Relaxed structures from a DFT study of GeH4 adsorbed on Si(100)-(2×1), with one OH and one H on each dimer, and every OH on the same side of the row

They can include metastable forms and reference structures, such as a clean host or a free molecule. Learned potentials proposed many of the starting structures, and made any amorphous part.

A slab (GeH28O4Si56), relaxed in r2SCAN+rVV10 with the first 32 atoms held:
89
Lattice="10.8715 0 0 0 10.8715 0 0 0 28" pbc="T T F"
H 0.806 0.806 5.006
H 6.239 0.804 5
H 1.912 1.912 5.006
H 7.35 1.914 5
H 3.524 3.524 5.006
H 8.957 3.522 5
H 4.63 4.63 5.006
H 10.068 4.632 5
H 0.804 6.239 5
H 6.242 6.242 5.006
H 7.348 7.348 5.006
H 1.914 7.35 5
H 3.522 8.957 5
H 8.959 8.959 5.006
H 4.632 10.068 5
H 10.066 10.066 5.006
Si 0 0 5.928
Si 5.436 0 5.928
Si 2.718 2.718 5.928
Si 8.154 2.718 5.928
Si 0 5.436 5.928
Si 5.436 5.436 5.928
Si 2.718 8.154 5.928
Si 8.154 8.154 5.928
Si 4.077 1.359 7.287
Si 9.513 1.359 7.287
Si 1.359 4.077 7.287
Si 6.795 4.077 7.287
Si 4.077 6.795 7.287
Si 9.513 6.795 7.287
Si 1.359 9.513 7.287
Si 6.795 9.513 7.287
Si 8.133 0.025 8.644
Si 5.464 2.699 8.643
Si 10.847 2.74 8.644
Si 8.173 5.409 8.643
Si 2.697 5.459 8.643
Si 0.024 8.138 8.644
Si 5.413 8.175 8.643
Si 2.734 10.848 8.644
Si 1.346 1.351 9.925
Si 4.085 4.082 9.919
Si 6.788 6.786 9.92
Si 9.518 9.523 9.926
Si 6.804 1.367 10.082
Si 9.507 4.07 10.082
Si 1.361 6.799 10.076
Si 4.074 9.511 10.076
Si 2.74 2.695 11.215
Si 8.173 8.13 11.218
Si 10.862 0.006 11.275
Si 5.436 5.433 11.26
Si 5.442 0 11.459
Si 8.162 2.713 11.504
Si 0.001 5.433 11.462
Si 2.72 8.151 11.482
Si 4.019 1.419 12.718
Si 1.439 3.989 12.667
Si 6.729 4.146 12.745
Si 9.451 6.855 12.723
Si 6.872 9.426 12.669
Si 1.295 9.578 12.734
Si 9.577 1.291 12.798
Si 4.139 6.726 12.751
Si 2.233 0.496 13.937
Si 4.925 3.218 13.937
Si 3.192 4.907 13.93
Si 7.646 5.957 13.938
Si 5.942 7.674 13.939
Si 10.374 8.646 13.94
Si 0.546 2.229 13.953
Si 8.626 10.32 13.951
H 2.607 0.14 15.339
H 5.258 2.848 15.345
H 8.009 5.627 15.349
H 10.73 8.273 15.343
H 8.151 2.837 15.4
O 0.185 2.719 15.503
O 2.585 5.213 15.456
O 5.49 8.133 15.472
O 7.991 10.557 15.475
H 0.747 3.426 15.842
H 6.047 8.812 15.869
H 3.125 5.761 16.033
H 8.516 0.191 16.106
Ge 8.304 2.926 16.91
H 9.214 4.072 17.308
H 8.895 1.615 17.434
H 6.933 3.115 17.548

A slab (GeH28O4Si56), relaxed in r2SCAN+rVV10 with the first 32 atoms held:
89
Lattice="10.8715 0 0 0 10.8715 0 0 0 28" pbc="T T F"
H 0.806 0.806 5.006
H 6.239 0.804 5
H 1.912 1.912 5.006
H 7.35 1.914 5
H 3.524 3.524 5.006
H 8.957 3.522 5
H 4.63 4.63 5.006
H 10.068 4.632 5
H 0.804 6.239 5
H 6.242 6.242 5.006
H 7.348 7.348 5.006
H 1.914 7.35 5
H 3.522 8.957 5
H 8.959 8.959 5.006
H 4.632 10.068 5
H 10.066 10.066 5.006
Si 0 0 5.928
Si 5.436 0 5.928
Si 2.718 2.718 5.928
Si 8.154 2.718 5.928
Si 0 5.436 5.928
Si 5.436 5.436 5.928
Si 2.718 8.154 5.928
Si 8.154 8.154 5.928
Si 4.077 1.359 7.287
Si 9.513 1.359 7.287
Si 1.359 4.077 7.287
Si 6.795 4.077 7.287
Si 4.077 6.795 7.287
Si 9.513 6.795 7.287
Si 1.359 9.513 7.287
Si 6.795 9.513 7.287
Si 8.131 0.022 8.643
Si 5.452 2.694 8.644
Si 10.851 2.743 8.644
Si 8.182 5.417 8.643
Si 2.693 5.457 8.644
Si 0.019 8.127 8.644
Si 5.414 8.177 8.643
Si 2.741 10.856 8.644
Si 1.364 1.369 9.926
Si 4.064 4.069 9.925
Si 6.802 6.8 9.918
Si 9.506 9.504 9.92
Si 6.792 1.358 10.076
Si 9.522 4.085 10.082
Si 1.353 6.788 10.082
Si 4.079 9.517 10.076
Si 5.458 5.413 11.215
Si 0.019 10.849 11.218
Si 2.709 2.725 11.275
Si 8.154 8.15 11.26
Si 8.16 2.718 11.459
Si 0.009 5.431 11.504
Si 2.719 8.151 11.462
Si 5.438 10.869 11.482
Si 9.589 1.272 12.67
Si 4.013 1.424 12.734
Si 6.737 4.138 12.718
Si 4.157 6.707 12.668
Si 9.447 6.864 12.745
Si 1.298 9.573 12.723
Si 1.423 4.009 12.797
Si 6.857 9.444 12.751
Si 2.22 0.492 13.94
Si 4.95 3.214 13.937
Si 7.644 5.936 13.937
Si 5.911 7.624 13.93
Si 10.364 8.675 13.938
Si 8.659 10.391 13.939
Si 0.471 2.166 13.951
Si 3.263 4.947 13.953
H 2.576 0.12 15.343
H 5.324 2.857 15.339
H 7.978 5.564 15.344
H 10.729 8.344 15.348
H 0.003 5.556 15.403
O 10.709 2.406 15.475
O 2.901 5.437 15.502
O 5.304 7.931 15.456
O 8.207 10.848 15.473
H 3.466 6.14 15.843
H 8.764 0.655 15.872
H 5.844 8.478 16.034
H 0.364 2.912 16.105
Ge 0.152 5.646 16.913
H 1.05 6.802 17.312
H 0.756 4.343 17.439
H 9.648 5.819 17.547

A slab (GeH28O4Si56), relaxed in r2SCAN+rVV10 with the first 32 atoms held:
89
Lattice="10.8715 0 0 0 10.8715 0 0 0 28" pbc="T T F"
H 0.806 0.806 5.006
H 6.239 0.804 5
H 1.912 1.912 5.006
H 7.35 1.914 5
H 3.524 3.524 5.006
H 8.957 3.522 5
H 4.63 4.63 5.006
H 10.068 4.632 5
H 0.804 6.239 5
H 6.242 6.242 5.006
H 7.348 7.348 5.006
H 1.914 7.35 5
H 3.522 8.957 5
H 8.959 8.959 5.006
H 4.632 10.068 5
H 10.066 10.066 5.006
Si 0 0 5.928
Si 5.436 0 5.928
Si 2.718 2.718 5.928
Si 8.154 2.718 5.928
Si 0 5.436 5.928
Si 5.436 5.436 5.928
Si 2.718 8.154 5.928
Si 8.154 8.154 5.928
Si 4.077 1.359 7.287
Si 9.513 1.359 7.287
Si 1.359 4.077 7.287
Si 6.795 4.077 7.287
Si 4.077 6.795 7.287
Si 9.513 6.795 7.287
Si 1.359 9.513 7.287
Si 6.795 9.513 7.287
Si 8.131 0.025 8.643
Si 5.459 2.701 8.644
Si 10.847 2.74 8.644
Si 8.171 5.412 8.644
Si 2.697 5.459 8.644
Si 0.027 8.134 8.643
Si 5.412 8.175 8.644
Si 2.737 10.846 8.643
Si 1.352 1.352 9.919
Si 4.082 4.084 9.926
Si 6.785 6.787 9.925
Si 9.518 9.518 9.917
Si 6.798 1.366 10.079
Si 9.508 4.075 10.079
Si 1.365 6.799 10.08
Si 4.074 9.508 10.08
Si 2.734 2.696 11.221
Si 8.174 8.134 11.218
Si 5.433 5.436 11.271
Si 0.001 10.868 11.254
Si 5.438 -0.001 11.464
Si 8.155 2.718 11.49
Si 0.004 5.434 11.463
Si 2.726 8.148 11.492
Si 9.578 1.286 12.749
Si 4.013 1.421 12.722
Si 1.433 3.987 12.678
Si 6.728 4.145 12.749
Si 9.453 6.858 12.718
Si 6.875 9.428 12.675
Si 1.294 9.581 12.734
Si 4.142 6.724 12.774
Si 2.219 0.506 13.94
Si 0.51 2.225 13.945
Si 4.926 3.212 13.947
Si 3.184 4.902 13.949
Si 7.665 5.946 13.943
Si 10.37 8.652 13.937
Si 8.635 10.342 13.935
Si 5.959 7.673 13.951
H 2.591 0.143 15.342
H 5.28 2.812 15.342
H 8.069 5.588 15.336
H 10.724 8.282 15.342
O 0.045 2.675 15.477
O 2.537 5.207 15.455
O 5.531 8.175 15.482
O 8.036 10.662 15.461
H 6.068 8.896 15.831
H 0.587 3.361 15.881
H 8.576 0.35 16.026
H 3.054 5.756 16.055
H 5.554 5.316 16.244
Ge 5.369 5.829 17.663
H 4.023 6.545 17.751
H 6.484 6.787 18.033
H 5.351 4.646 18.622

A slab (GeH28O4Si56), relaxed in r2SCAN+rVV10 with the first 32 atoms held:
89
Lattice="10.8715 0 0 0 10.8715 0 0 0 28" pbc="T T F"
H 0.806 0.806 5.006
H 6.239 0.804 5
H 1.912 1.912 5.006
H 7.35 1.914 5
H 3.524 3.524 5.006
H 8.957 3.522 5
H 4.63 4.63 5.006
H 10.068 4.632 5
H 0.804 6.239 5
H 6.242 6.242 5.006
H 7.348 7.348 5.006
H 1.914 7.35 5
H 3.522 8.957 5
H 8.959 8.959 5.006
H 4.632 10.068 5
H 10.066 10.066 5.006
Si 0 0 5.928
Si 5.436 0 5.928
Si 2.718 2.718 5.928
Si 8.154 2.718 5.928
Si 0 5.436 5.928
Si 5.436 5.436 5.928
Si 2.718 8.154 5.928
Si 8.154 8.154 5.928
Si 4.077 1.359 7.287
Si 9.513 1.359 7.287
Si 1.359 4.077 7.287
Si 6.795 4.077 7.287
Si 4.077 6.795 7.287
Si 9.513 6.795 7.287
Si 1.359 9.513 7.287
Si 6.795 9.513 7.287
Si 8.13 0.021 8.645
Si 5.455 2.692 8.643
Si 10.849 2.743 8.643
Si 8.177 5.419 8.644
Si 2.693 5.458 8.643
Si 0.017 8.13 8.644
Si 5.415 8.177 8.644
Si 2.744 10.852 8.643
Si 1.364 1.365 9.918
Si 4.07 4.07 9.918
Si 6.8 6.802 9.926
Si 9.503 9.505 9.926
Si 6.792 1.355 10.08
Si 9.516 4.083 10.079
Si 1.354 6.793 10.079
Si 4.083 9.517 10.08
Si 5.452 5.414 11.221
Si 0.02 10.853 11.219
Si 2.719 2.715 11.254
Si 8.152 8.153 11.271
Si 8.156 2.717 11.464
Si 0.001 5.436 11.489
Si 2.722 8.152 11.464
Si 5.443 10.866 11.493
Si 9.592 1.275 12.677
Si 4.012 1.427 12.734
Si 1.426 4.005 12.748
Si 6.731 4.138 12.722
Si 4.152 6.705 12.679
Si 9.446 6.863 12.749
Si 1.299 9.576 12.72
Si 6.86 9.441 12.774
Si 2.216 0.499 13.937
Si 0.482 2.191 13.935
Si 4.937 3.224 13.94
Si 3.228 4.943 13.945
Si 7.645 5.928 13.947
Si 10.382 8.664 13.945
Si 5.903 7.618 13.95
Si 8.675 10.39 13.952
H 2.57 0.13 15.342
H 5.308 2.862 15.342
H 7.998 5.528 15.342
H 10.786 8.308 15.338
O 8.243 0.018 15.482
O 10.758 2.516 15.46
O 2.761 5.393 15.477
O 5.261 7.92 15.459
H 8.778 0.737 15.836
H 3.304 6.078 15.882
H 0.426 3.08 16.021
H 5.784 8.46 16.061
H 8.267 8.019 16.263
Ge 8.108 8.556 17.678
H 6.765 9.274 17.779
H 9.232 9.518 18.009
H 8.108 7.386 18.654
